Relaxed surfaces of W2CdCa11O12F12 (P1)

Miller indices refer to the conventional cell with roughly a = 6.4 Å, b = 8.4 Å, c = 9.7 Å, alpha = 89.9°, beta = 90.2°, gamma = 103.0°. A slab's termination, or an adsorbate's site, needn't be the most stable one. Unless it was free, the lattice is the bulk crystal's, which may come from another functional.

A (120) slab (44 Ca, 4 Cd, 48 F, 48 O and 8 W atoms), relaxed in r2SCAN+rVV10 with the first 64 atoms held:
152
Lattice="9.7218 0 0 -0.051 16.853 0 0 0 26.559" pbc="T T F"
F 6.147 1.217 11.05
F 2.873 2.433 11.069
F 5.534 4.675 11.072
F 1.237 9.65 11.056
F 7.711 10.86 11.059
F 0.654 13.072 11.061
Ca 7.166 3.269 11.647
Ca 4.125 0.497 11.65
Ca 3.262 4.542 11.653
W -0.003 5.556 11.742
Cd 8.948 8.895 11.689
Ca 2.288 11.687 11.658
Ca 8.087 12.971 11.684
W 4.813 14.005 11.723
Ca 0.732 2.201 11.813
Ca 6.452 6.636 11.79
Ca 2.486 7.888 11.797
Ca 5.555 10.666 11.788
Ca 1.55 15.029 11.809
Ca 7.339 16.311 11.796
F 8.996 14.953 12.35
F 1.977 0.29 12.391
F 8.423 1.517 12.391
F 4.135 6.51 12.392
F 6.744 8.753 12.401
F 3.538 9.928 12.39
O 8.109 5.211 12.738
O 1.053 4.336 12.755
O 0.515 7.056 12.812
O 5.905 12.796 12.761
O 3.221 13.661 12.768
O 5.31 15.557 12.755
O 9.166 9.664 13.748
O 4.339 1.214 13.804
O 6.434 3.095 13.805
O 3.746 3.967 13.805
O 1.551 11.511 13.808
O 8.612 12.473 13.856
F 0.687 1.827 14.18
F 6.129 6.825 14.168
F 2.855 8.041 14.188
F 5.516 10.282 14.191
F 1.219 15.257 14.175
F 7.693 16.467 14.178
Ca 2.321 0.442 14.777
Ca 8.12 1.726 14.802
W 4.846 2.759 14.842
Ca 4.106 6.104 14.769
Ca 7.148 8.876 14.766
Ca 3.243 10.15 14.772
Cd 8.929 14.502 14.807
Ca 1.583 3.783 14.928
Ca 7.372 5.066 14.915
Ca 0.713 7.809 14.931
W -0.021 11.163 14.861
Ca 6.434 12.244 14.908
Ca 2.468 13.496 14.916
Ca 5.537 16.274 14.907
F 9.029 3.708 15.468
F 1.959 5.898 15.51
F 8.405 7.124 15.509
F 4.117 12.117 15.511
F 6.726 14.361 15.52
F 3.52 15.535 15.509
O 1.607 0.364 7.64
O 4.38 6.783 7.637
O 6.437 8.798 7.642
O 3.662 9.573 7.635
O 9.216 15.221 7.617
O 8.588 1.218 7.686
F 1.222 4.064 7.93
F 0.662 7.417 7.946
F 6.07 12.49 7.937
F 2.866 13.683 7.943
F 5.496 15.872 7.937
F 7.789 5.24 7.998
Ca 2.322 6.061 8.538
W 4.827 8.384 8.499
Ca 4.066 11.71 8.542
Ca 7.15 14.496 8.548
Ca 3.22 15.808 8.541
W -0.043 16.789 8.51
Cd 8.962 3.248 8.603
Ca 8.113 7.385 8.577
Ca 6.544 0.899 8.747
Ca 5.649 5.174 8.75
Ca 2.345 2.275 8.755
Ca 1.635 9.295 8.751
Ca 7.207 10.695 8.756
Ca 0.756 13.583 8.757
F 9.037 9.457 9.043
F 4.164 0.98 9.163
F 6.672 3.096 9.172
F 3.619 4.261 9.168
F 1.857 11.509 9.162
F 8.456 12.704 9.164
O 0.484 1.498 9.725
O 5.972 7.199 9.671
O 3.228 7.991 9.675
O 5.279 9.976 9.668
O 1.072 15.622 9.672
O 8.06 16.409 9.652
O 9.131 4.088 10.641
O 1.572 5.854 10.686
O 8.666 6.908 10.741
O 4.266 12.478 10.684
O 6.41 14.295 10.69
O 3.751 15.238 10.683
O 5.89 1.526 15.899
O 3.239 2.462 15.892
O 5.386 4.293 15.886
O 0.995 9.911 15.882
O 8.081 10.862 15.861
O 0.553 12.63 15.951
O 1.593 0.312 16.916
O 8.557 1.113 16.898
O 4.371 6.788 16.904
O 6.426 8.749 16.901
O 3.68 9.555 16.905
O 9.225 15.202 16.864
F 1.154 4.082 17.433
F 7.832 5.219 17.412
F 0.655 7.354 17.407
F 6.046 12.486 17.399
F 5.486 15.79 17.447
F 2.936 13.681 17.45
Cd 8.884 3.105 17.783
Ca 2.45 6.059 17.82
Ca 8.022 7.441 17.812
Ca 4.025 11.58 17.809
Ca 7.285 14.473 17.784
Ca 3.161 15.887 17.814
Ca 6.473 0.968 18.03
Ca 2.476 2.272 18.023
Ca 5.6 5.027 18.026
Ca 1.576 9.369 18.035
Ca 7.332 10.673 18.01
W 4.833 8.359 18.073
Ca 0.728 13.423 18.054
W -0.03 16.756 18.082
F 4.157 0.92 18.631
F 3.58 4.267 18.62
F 9.004 9.321 18.622
F 8.422 12.693 18.623
F 6.798 3.097 18.667
F 1.915 11.491 18.654
O 0.419 1.523 18.932
O 5.998 7.171 18.935
O 3.22 7.949 18.94
O 5.28 9.968 18.929
O 8.073 16.332 18.915
O 1.114 15.584 18.954

A (110) slab (33 Ca, 3 Cd, 36 F, 36 O and 6 W atoms), relaxed in r2SCAN+rVV10 with the first 52 atoms held:
114
Lattice="9.7218 0 0 -0.0328 11.6698 0 0 0 29.2626" pbc="T T F"
O 1.039 7.669 11.905
Ca 2.471 11.348 11.931
F 7.729 2.739 12.014
Cd 8.966 0.677 12.096
O 4.325 4.38 12.082
O 8.095 8.517 12.123
F 4.12 9.861 12.136
F 0.672 4.871 12.607
O 6.419 6.193 12.585
F 6.763 0.35 12.745
Ca 5.574 2.358 12.665
O 0.501 10.275 12.686
Ca 2.306 3.376 12.812
O 3.732 7.033 12.818
F 3.556 1.485 13.048
Ca 8.105 4.607 13.18
W 4.831 5.592 13.495
Ca 1.568 6.556 13.851
F 6.114 9.689 13.932
O 5.923 4.15 14.172
Ca 7.358 7.795 14.182
O 9.184 0.868 14.285
Ca 4.092 8.835 14.318
F 2.84 10.856 14.276
O 3.239 4.982 14.41
F 9.014 6.339 14.352
O 1.569 2.632 14.837
F 5.534 1.346 14.877
O 5.328 6.813 14.904
Ca 0.699 10.434 14.93
F 1.944 8.438 14.977
O 8.63 3.546 15.141
Ca 7.133 11.507 15.056
F 8.391 9.62 15.304
Ca 3.262 1.062 15.402
W -0.003 2.016 15.759
Ca 6.452 3.044 16.094
F 1.237 6.144 16.192
O 1.053 0.57 16.409
Ca 2.486 4.248 16.435
F 7.711 7.309 16.518
O 8.109 1.417 16.627
F 4.135 2.761 16.64
Cd 8.948 5.248 16.6
O 4.306 8.95 16.586
F 0.654 9.441 17.111
O 6.401 10.763 17.089
O 0.515 3.176 17.19
F 6.744 4.92 17.249
Ca 5.555 6.928 17.169
Ca 2.288 7.946 17.316
O 3.714 11.604 17.322
F 7.483 10.063 7.459
O 4.291 11.563 7.608
F 0.646 0.317 8.084
O 6.427 1.765 8.163
Ca 5.503 9.749 8.195
O 3.641 2.531 8.396
Ca 2.326 10.635 8.422
F 3.533 8.795 8.528
Ca 8.089 0.1 8.675
W 4.825 1.163 8.893
Ca 1.607 1.934 9.381
F 6.093 5.22 9.438
F 9.03 1.986 9.675
O 5.876 11.356 9.709
Ca 7.218 3.254 9.758
Ca 4.081 4.293 9.831
F 2.863 6.253 9.779
O 9.204 7.887 9.848
O 3.206 0.451 9.93
F 5.641 8.453 10.172
O 1.552 9.736 10.331
O 5.291 2.336 10.44
F 1.866 3.905 10.397
Ca 0.761 5.971 10.486
Ca 7.204 6.929 10.594
O 8.619 10.672 10.617
F 8.468 5.033 10.701
Ca 3.269 8.174 10.81
W 9.688 9.104 11.207
Ca 6.426 10.173 11.555
F 1.221 1.604 11.678
F 3.563 6.029 17.568
Ca 8.098 9.154 17.671
W 4.83 10.168 18.038
Ca 1.531 11.124 18.418
F 6.068 2.614 18.536
Ca 7.323 0.701 18.643
Ca 4.056 1.641 18.734
O 5.896 8.708 18.704
O 9.253 5.293 18.765
F 2.964 3.724 18.88
O 3.217 9.556 18.915
F 8.904 10.897 19.003
O 1.614 7.163 19.326
Ca 0.743 3.293 19.422
O 5.287 11.447 19.362
F 1.962 1.362 19.473
Ca 7.307 4.394 19.458
F 5.54 5.775 19.491
O 8.618 7.912 19.48
F 8.428 2.434 19.789
Ca 3.226 5.702 19.861
W 0.007 6.438 20.337
Ca 6.495 7.593 20.605
F 1.209 10.521 20.734
O 1.168 5.074 20.842
Ca 2.444 8.675 20.825
Cd 9.034 9.518 20.96
O 8.115 5.851 21.055
F 4.176 7.331 21.166
O 0.488 7.706 21.628
F 7.109 9.353 21.788

A (010) slab (22 Ca, 2 Cd, 24 F, 24 O and 4 W atoms), relaxed in r2SCAN+rVV10 with the first 40 atoms held:
76
Lattice="6.4166 0 0 0.0275 9.7218 0 0 0 32.4339" pbc="T T F"
Ca 1.638 8.968 11.792
Ca 0.059 5.579 12.478
F 1.299 1.277 12.629
O 4.141 5.946 12.674
Ca 5.63 2.316 13.111
O 3.371 3.26 13.098
F 0.245 7.726 13.226
Ca 4.532 8.108 13.745
O 1.732 5.36 14.012
F 2.461 9.01 14.042
W 3.586 4.848 14.168
F 4.708 0.662 14.254
O 5.443 4.346 14.315
Ca 2.655 1.576 14.636
F 0.506 1.959 15.116
O 3.798 6.439 15.248
Ca 1.536 7.378 15.237
O 3.031 3.757 15.662
F 5.882 8.435 15.701
Ca 0.698 4.113 15.847
Cd 5.509 0.726 16.621
F 0.351 6.132 16.732
O 3.274 1.05 16.776
Ca 4.7 7.19 17.205
O 2.429 8.113 17.202
F 5.737 2.928 17.313
Ca 3.591 3.227 17.807
O 0.764 0.503 18.047
F 1.53 4.15 18.133
W 2.642 9.684 18.291
F 3.78 5.544 18.396
O 4.472 9.161 18.496
Ca 1.703 6.423 18.706
F 5.994 6.817 19.221
O 2.802 1.572 19.329
Ca 0.577 2.521 19.32
F 4.913 3.547 19.795
O 2.066 8.63 19.769
Ca 6.159 8.958 19.983
Ca 4.581 5.57 20.67
F 1.031 8.505 7.515
Cd 0.865 0.637 8.583
O 5.083 1.089 8.675
Ca 0.049 7.373 9.046
F 1.089 2.778 9.104
O 4.328 8.091 9.063
Ca 5.412 3.149 9.722
O 2.591 0.48 9.92
F 3.431 4.232 10.002
F 5.697 5.534 10.063
W 4.451 9.69 10.058
O 6.325 9.167 10.377
Ca 3.647 6.455 10.555
F 1.474 6.815 10.842
Ca 2.442 2.554 11.085
O 4.637 1.58 11.19
F 0.352 3.572 11.596
O 3.922 8.621 11.605
F 5.853 1.256 20.828
O 2.289 5.946 20.852
O 1.538 3.265 21.247
Ca 3.762 2.282 21.333
F 4.769 7.733 21.604
Ca 2.591 8.08 21.881
O 6.281 5.338 22.168
F 2.796 0.595 22.432
W 1.764 4.844 22.41
F 0.549 9.032 22.364
O 3.602 4.353 22.505
Ca 0.808 1.669 22.686
F 5.15 2.073 23.311
O 1.895 6.46 23.39
Ca 6.194 7.214 23.392
O 1.175 3.71 23.789
Ca 5.322 4.189 23.948
F 5.223 6.121 24.935

A (011) slab (22 Ca, 2 Cd, 24 F, 24 O and 4 W atoms), relaxed in r2SCAN+rVV10 with the first 28 atoms held:
76
Lattice="6.4166 0 0 -1.8678 12.7056 0 0 0 26.8576" pbc="T T F"
Ca 5.603 1.576 11.121
Ca 4.672 7.942 11.109
F 1.271 0.472 11.423
F 0.324 6.829 11.429
O 3.003 4.324 12.142
Ca 0.671 4.715 12.054
O 2.038 10.696 12.14
Ca -0.285 11.085 12.092
Ca 2.627 1.994 12.763
Ca 1.676 8.323 12.75
F 0.479 2.596 12.884
F -0.45 8.957 12.89
F 4.68 1.049 13.062
F 3.752 7.451 13.08
F 1.503 6.217 13.778
F 0.539 12.568 13.785
F 5.71 4.754 13.939
F 4.739 11.061 13.989
Ca 3.563 5.301 14.124
Ca 2.609 11.687 14.139
O 3.246 2.972 14.74
O 2.218 9.344 14.715
Cd 5.481 2.624 14.83
Ca 4.553 8.937 14.802
F 5.827 0.493 15.424
F 4.885 6.827 15.437
Ca 0.549 5.736 15.735
Ca -0.387 12.091 15.75
F 3.68 0.944 7.548
F 2.636 7.247 7.523
F -0.707 12.055 7.708
F 0.148 5.694 7.77
Ca 4.461 6.303 7.988
Ca 3.575 12.567 7.98
O 4.12 4.114 8.485
O 3.27 10.401 8.523
Ca -0.049 3.727 8.694
Cd -0.983 10.137 8.793
F 0.275 1.558 9.003
F -0.661 7.959 9.003
Ca 2.482 0.506 9.328
Ca 1.512 6.848 9.342
O 0.755 10.838 9.832
O 1.688 4.491 9.863
O 3.773 6.106 10.141
O 2.822 12.437 10.123
W 3.531 4.175 10.28
W 2.584 10.519 10.323
O 3.322 2.287 10.505
O 2.363 8.637 10.515
O 5.414 3.873 10.761
O 4.435 10.243 10.887
O 0.732 3.404 16.062
O -0.19 9.789 16.094
O 2.798 5.016 16.367
O 1.905 11.383 16.376
W 2.617 3.134 16.595
W 1.689 9.493 16.565
O 2.368 1.213 16.732
O 1.445 7.564 16.72
O 3.532 9.16 16.993
O 4.431 2.823 17.083
Ca 4.636 0.476 17.504
Ca 3.685 6.818 17.501
F -0.533 5.729 17.849
F -1.467 12.086 17.864
Ca -0.226 3.575 18.169
Ca -1.157 9.92 18.156
O 2.011 3.215 18.379
O 1.093 9.56 18.372
Ca 1.692 1.028 18.878
Ca 0.755 7.393 18.862
F 6.005 1.619 19.126
F 5.054 7.96 19.107
F 3.501 0.041 19.328
F 2.544 6.364 19.317
